Relaxed structures from a DFT study of one Cu atom on free-standing pristine monolayer 1H-MoS2, at 4% biaxial tension

They can include metastable forms and reference structures, such as a clean host or a free molecule. Learned potentials proposed many of the starting structures, and made any amorphous part.

A slab (1 Cu, 27 Mo and 54 S atoms, net moment 1 μB), relaxed in r2SCAN+rVV10:
82
Lattice="14.8468 8.5718 0 -14.8468 8.5718 0 0 0 17" pbc="T T F"
S 1.66 0.961 6.447
S -6.607 3.813 6.44
S -3.309 3.81 6.443
S 0.008 3.809 6.442
S 3.306 3.812 6.44
S 6.603 3.814 6.439
S -11.544 6.675 6.444
S -8.25 6.669 6.435
S -4.952 6.666 6.435
S -1.65 6.66 6.439
S 1.65 6.667 6.436
S 4.948 6.668 6.436
S 8.244 6.675 6.443
S -9.892 9.529 6.44
S -6.598 9.524 6.435
S -3.3 9.516 6.44
S -0.003 9.516 6.44
S 3.298 9.523 6.436
S 6.591 9.53 6.44
S 9.884 9.53 6.447
S -4.946 12.374 6.443
S -1.649 12.368 6.447
S 1.644 12.375 6.443
S 4.941 12.384 6.439
S -1.65 0.965 6.465
S 11.535 6.662 6.465
S 0.009 15.232 6.465
Mo 13.196 7.62 7.94
Mo 0.025 1.918 7.97
Mo 3.311 1.911 7.962
Mo -8.255 4.767 7.954
Mo -4.957 4.769 7.955
Mo -1.649 4.759 7.957
Mo 1.655 4.768 7.955
Mo 4.952 4.766 7.954
Mo 8.249 4.765 7.957
Mo -13.176 7.637 7.968
Mo -9.89 7.622 7.955
Mo -6.6 7.62 7.952
Mo -3.302 7.613 7.954
Mo 0 7.613 7.954
Mo 3.298 7.619 7.952
Mo 6.589 7.622 7.955
Mo 9.873 7.635 7.97
Mo -8.243 10.479 7.954
Mo -4.952 10.467 7.955
Mo -1.651 10.463 7.962
Mo 1.65 10.468 7.955
Mo 4.942 10.479 7.954
Mo 8.235 10.484 7.962
Mo 11.52 10.488 7.968
Mo -3.297 13.306 7.968
Mo -0.003 13.305 7.97
Mo 3.295 13.334 7.957
S -1.65 1.008 9.499
S 1.669 0.965 9.481
S -6.609 3.821 9.473
S -3.313 3.825 9.473
S 0.011 3.825 9.474
S 3.309 3.82 9.472
S 6.601 3.812 9.47
S 11.498 6.64 9.499
S -11.529 6.67 9.472
S -8.246 6.669 9.47
S -4.954 6.668 9.47
S -1.65 6.663 9.47
S 1.651 6.669 9.47
S 4.944 6.668 9.471
S 8.228 6.67 9.475
S -9.885 9.527 9.472
S -6.599 9.521 9.47
S -3.305 9.511 9.472
S 0.002 9.51 9.472
S 3.299 9.521 9.47
S 6.584 9.528 9.473
S 9.876 9.536 9.481
S -4.957 12.363 9.472
S -1.65 12.358 9.481
S 1.655 12.364 9.474
S 4.944 12.383 9.47
S 0.047 15.211 9.499
Cu 13.196 7.62 10.565

A slab (1 Cu, 27 Mo and 54 S atoms, net moment 1 μB), relaxed in r2SCAN+rVV10:
82
Lattice="14.8468 8.5718 0 -14.8468 8.5718 0 0 0 17" pbc="T T F"
S -6.586 3.802 6.441
S -3.292 3.806 6.448
S 3.331 3.804 6.447
S -8.235 6.66 6.439
S -4.938 6.658 6.441
S -1.64 6.654 6.443
S 1.677 6.655 6.443
S 4.975 6.659 6.44
S 8.274 6.658 6.439
S -9.875 9.52 6.443
S -6.579 9.513 6.436
S -3.281 9.512 6.436
S 0.018 9.506 6.439
S 3.32 9.512 6.436
S 6.618 9.514 6.436
S 9.913 9.52 6.444
S -8.223 12.375 6.441
S -4.929 12.369 6.436
S -1.629 12.362 6.441
S 1.668 12.362 6.441
S 4.966 12.369 6.436
S -3.275 15.22 6.443
S 0.017 15.213 6.448
S 3.314 15.22 6.444
S 0.018 3.81 6.465
S -13.167 9.507 6.465
S 13.206 9.506 6.466
Mo 0.019 1.893 7.94
Mo -3.303 1.91 7.969
Mo -4.942 4.757 7.963
Mo -1.657 4.764 7.97
Mo 1.695 4.762 7.968
Mo 4.98 4.758 7.963
Mo -9.881 7.611 7.957
Mo -6.584 7.612 7.955
Mo -3.287 7.614 7.956
Mo 0.017 7.604 7.957
Mo 3.325 7.614 7.955
Mo 6.623 7.612 7.954
Mo 9.92 7.608 7.958
Mo -11.504 10.481 7.97
Mo -8.221 10.468 7.956
Mo -4.93 10.465 7.953
Mo -1.632 10.459 7.955
Mo 1.67 10.458 7.954
Mo 4.968 10.465 7.952
Mo 8.258 10.468 7.956
Mo -6.574 13.324 7.955
Mo -3.282 13.314 7.956
Mo 0.02 13.308 7.963
Mo 3.32 13.313 7.956
Mo 6.611 13.324 7.954
Mo -1.629 16.15 7.97
Mo 1.665 16.151 7.969
S -3.301 3.811 9.482
S 3.339 3.809 9.481
S 0.019 3.854 9.499
S -8.232 6.658 9.47
S -4.94 6.665 9.473
S -1.643 6.67 9.475
S 1.681 6.67 9.473
S 4.977 6.666 9.473
S 8.271 6.657 9.471
S -13.129 9.486 9.499
S -9.86 9.516 9.475
S -6.576 9.514 9.471
S -3.283 9.515 9.471
S 0.018 9.508 9.47
S 3.322 9.514 9.471
S 6.615 9.515 9.471
S 9.898 9.516 9.473
S 13.169 9.485 9.499
S -8.216 12.374 9.473
S -4.931 12.366 9.471
S -1.634 12.356 9.473
S 1.673 12.356 9.473
S 4.967 12.366 9.471
S 8.253 12.372 9.473
S -3.287 15.209 9.475
S 0.019 15.203 9.482
S 3.325 15.209 9.473
Cu 0.02 1.894 10.564

A slab (1 Cu, 27 Mo and 54 S atoms, net moment 1 μB), relaxed in r2SCAN+rVV10:
82
Lattice="14.8468 8.5718 0 -14.8468 8.5718 0 0 0 17" pbc="T T F"
S -6.614 3.817 6.529
S -3.314 3.812 6.541
S 3.309 3.814 6.542
S 6.611 3.816 6.53
S -8.26 6.674 6.533
S -4.957 6.671 6.525
S -1.653 6.653 6.534
S 1.65 6.654 6.533
S 4.956 6.67 6.525
S 8.257 6.676 6.534
S -9.89 9.534 6.543
S -6.594 9.529 6.525
S -3.299 9.516 6.525
S 0.001 9.509 6.53
S 3.297 9.517 6.525
S 6.591 9.528 6.525
S 9.888 9.535 6.541
S -4.938 12.387 6.532
S -1.648 12.37 6.542
S 1.645 12.369 6.543
S 4.937 12.388 6.534
S -1.653 0.954 6.616
S 0 3.788 6.568
S -11.569 6.679 6.567
S 11.566 6.677 6.568
S -13.196 9.523 6.614
S 0.001 15.237 6.614
Mo -8.258 4.767 8.047
Mo -4.966 4.774 8.048
Mo 4.964 4.773 8.048
Mo 8.257 4.766 8.047
Mo -6.602 7.625 8.043
Mo -3.305 7.616 8.043
Mo 0 7.608 8.047
Mo 3.302 7.615 8.043
Mo 6.598 7.625 8.043
Mo -8.231 10.484 8.048
Mo -4.945 10.475 8.042
Mo -1.652 10.457 8.048
Mo 1.652 10.457 8.048
Mo 4.942 10.475 8.043
Mo 8.229 10.484 8.048
Mo -3.346 1.931 8.073
Mo 0.002 1.927 8.118
Mo 3.341 1.93 8.073
Mo -1.661 4.762 8.062
Mo 1.657 4.766 8.062
Mo -13.178 7.608 8.12
Mo -9.895 7.624 8.062
Mo 9.892 7.628 8.063
Mo -3.3 13.325 8.062
Mo -0.002 13.284 8.073
Mo 3.296 13.328 8.063
Mo -1.669 16.178 8.118
S -6.616 3.819 9.564
S -3.332 3.84 9.575
S 0 3.842 9.595
S 3.328 3.842 9.573
S 6.614 3.817 9.563
S 11.518 6.65 9.595
S -11.521 6.651 9.598
S -8.243 6.669 9.566
S -4.958 6.677 9.56
S -1.658 6.671 9.565
S 1.655 6.671 9.567
S 4.957 6.676 9.56
S 8.24 6.671 9.565
S -9.856 9.535 9.573
S -6.588 9.527 9.561
S -3.304 9.512 9.56
S 0 9.506 9.563
S 3.301 9.513 9.561
S 6.585 9.526 9.561
S 9.855 9.536 9.575
S -1.664 12.34 9.573
S 1.66 12.339 9.574
S -4.95 12.374 9.566
S 4.949 12.375 9.566
S -1.743 1.005 9.65
S -13.106 9.575 9.653
S 0.001 15.133 9.653
Cu -0.003 0.001 10.475

A slab (1 Cu, 27 Mo and 54 S atoms, net moment 1 μB), relaxed in r2SCAN+rVV10:
82
Lattice="14.8468 8.5718 0 -14.8468 8.5718 0 0 0 17" pbc="T T F"
S 1.648 1.191 6.814
S 6.531 3.785 6.848
S 3.256 4.039 6.775
S -11.264 6.548 6.777
S -7.992 6.509 6.754
S -4.869 6.64 6.847
S -6.633 9.509 6.84
S -3.281 3.79 6.879
S -0.052 3.882 6.863
S 8.168 6.63 6.865
S 11.422 6.623 6.914
S -1.647 6.712 6.865
S 4.905 6.725 6.861
S 1.6 6.768 6.865
S -10.025 9.444 6.85
S -3.33 9.539 6.868
S 6.598 9.498 6.865
S 9.886 9.473 6.889
S -0.026 9.6 6.892
S 3.26 9.577 6.884
S 5.023 12.308 6.859
S 8.333 12.292 6.852
S -5.022 12.36 6.874
S -1.714 12.408 6.945
S 13.134 9.483 6.954
S 1.584 12.477 6.961
S -0.11 15.277 7.152
Mo 3.216 2.272 8.328
Mo -9.525 7.357 8.321
Mo -11.856 8.325 8.278
Mo -8.312 10.438 8.338
Mo -0.087 2.02 8.405
Mo -4.91 4.735 8.382
Mo 8.158 4.725 8.383
Mo -1.662 4.815 8.394
Mo 4.9 4.82 8.372
Mo 1.606 4.871 8.379
Mo -6.518 7.574 8.354
Mo -3.288 7.632 8.382
Mo 6.554 7.615 8.387
Mo 9.783 7.566 8.412
Mo -0.03 7.689 8.397
Mo 3.259 7.675 8.391
Mo 4.967 10.449 8.391
Mo 8.257 10.425 8.393
Mo -5.011 10.454 8.379
Mo -1.714 10.483 8.413
Mo 1.625 10.534 8.424
Mo 11.507 10.469 8.424
Mo 6.723 13.25 8.366
Mo -3.425 13.3 8.435
Mo 3.41 13.269 8.378
Mo 12.939 7.562 8.536
Mo -0.142 13.321 8.551
Cu 0.616 16.454 8.95
S -10.058 9.411 9.767
S 1.627 1.049 9.907
S -3.295 3.824 9.919
S -0.034 3.897 9.921
S 3.248 3.994 9.946
S -8.023 6.535 9.935
S -11.275 6.6 9.864
S 8.138 6.616 9.919
S -4.895 6.651 9.896
S -1.658 6.713 9.917
S 4.905 6.706 9.905
S 1.607 6.751 9.914
S -6.668 9.497 9.871
S -3.362 9.517 9.911
S 6.594 9.498 9.916
S 9.858 9.483 9.93
S -0.032 9.575 9.931
S 3.284 9.559 9.92
S -8.334 12.323 9.88
S -5.07 12.328 9.921
S 5.037 12.332 9.899
S 8.319 12.314 9.908
S 1.662 12.442 9.949
S -1.728 0.997 9.962
S 11.303 6.597 9.995
S -1.803 12.31 9.977
S -0.474 15.04 10.246

A slab (27 Mo and 54 S atoms), relaxed in r2SCAN+rVV10:
81
Lattice="14.8468 8.5718 0 -14.8468 8.5718 0 0 0 17" pbc="T T F"
S -1.651 0.952 6.982
S 1.648 0.952 6.982
S -6.599 3.81 6.982
S -3.3 3.81 6.982
S -0.001 3.81 6.982
S 3.298 3.81 6.982
S 6.597 3.81 6.982
S -11.549 6.667 6.982
S -8.249 6.667 6.982
S -4.95 6.667 6.982
S -1.651 6.667 6.982
S 1.649 6.667 6.982
S 4.948 6.667 6.982
S 8.247 6.667 6.982
S 11.547 6.667 6.982
S -9.899 9.524 6.982
S -6.6 9.524 6.982
S -3.3 9.524 6.982
S -0.001 9.525 6.982
S 3.298 9.524 6.982
S 6.598 9.524 6.982
S 9.897 9.524 6.982
S -4.95 12.382 6.982
S -1.651 12.382 6.981
S 1.649 12.382 6.982
S 4.948 12.382 6.982
S -0.001 15.239 6.982
Mo -3.3 1.905 8.5
Mo -0.001 1.905 8.5
Mo 3.298 1.905 8.5
Mo -8.249 4.762 8.5
Mo -4.95 4.762 8.5
Mo -1.651 4.762 8.5
Mo 1.648 4.762 8.5
Mo 4.948 4.762 8.5
Mo 8.247 4.762 8.5
Mo -13.199 7.619 8.5
Mo -9.899 7.619 8.5
Mo -6.6 7.62 8.5
Mo -3.3 7.62 8.5
Mo -0.001 7.62 8.5
Mo 3.298 7.619 8.5
Mo 6.598 7.619 8.5
Mo 9.897 7.619 8.5
Mo 13.196 7.62 8.5
Mo -8.249 10.477 8.5
Mo -4.95 10.477 8.5
Mo -1.651 10.477 8.5
Mo 1.649 10.477 8.5
Mo 4.948 10.477 8.5
Mo 8.247 10.477 8.5
Mo -3.3 13.334 8.5
Mo -0.001 13.334 8.5
Mo 3.298 13.334 8.5
S -1.651 0.953 10.018
S 1.648 0.952 10.018
S -6.599 3.81 10.018
S -3.3 3.81 10.018
S -0.001 3.81 10.018
S 3.298 3.81 10.018
S 6.597 3.81 10.018
S -11.549 6.667 10.018
S -8.249 6.667 10.018
S -4.95 6.667 10.018
S -1.651 6.667 10.018
S 1.649 6.667 10.018
S 4.948 6.667 10.018
S 8.247 6.667 10.019
S 11.547 6.667 10.018
S -9.899 9.524 10.018
S -6.6 9.524 10.018
S -3.3 9.525 10.018
S -0.001 9.525 10.018
S 3.298 9.524 10.018
S 6.598 9.524 10.019
S 9.897 9.524 10.018
S -4.95 12.382 10.018
S -1.651 12.382 10.018
S 1.649 12.382 10.018
S 4.948 12.381 10.018
S -0.001 15.239 10.018
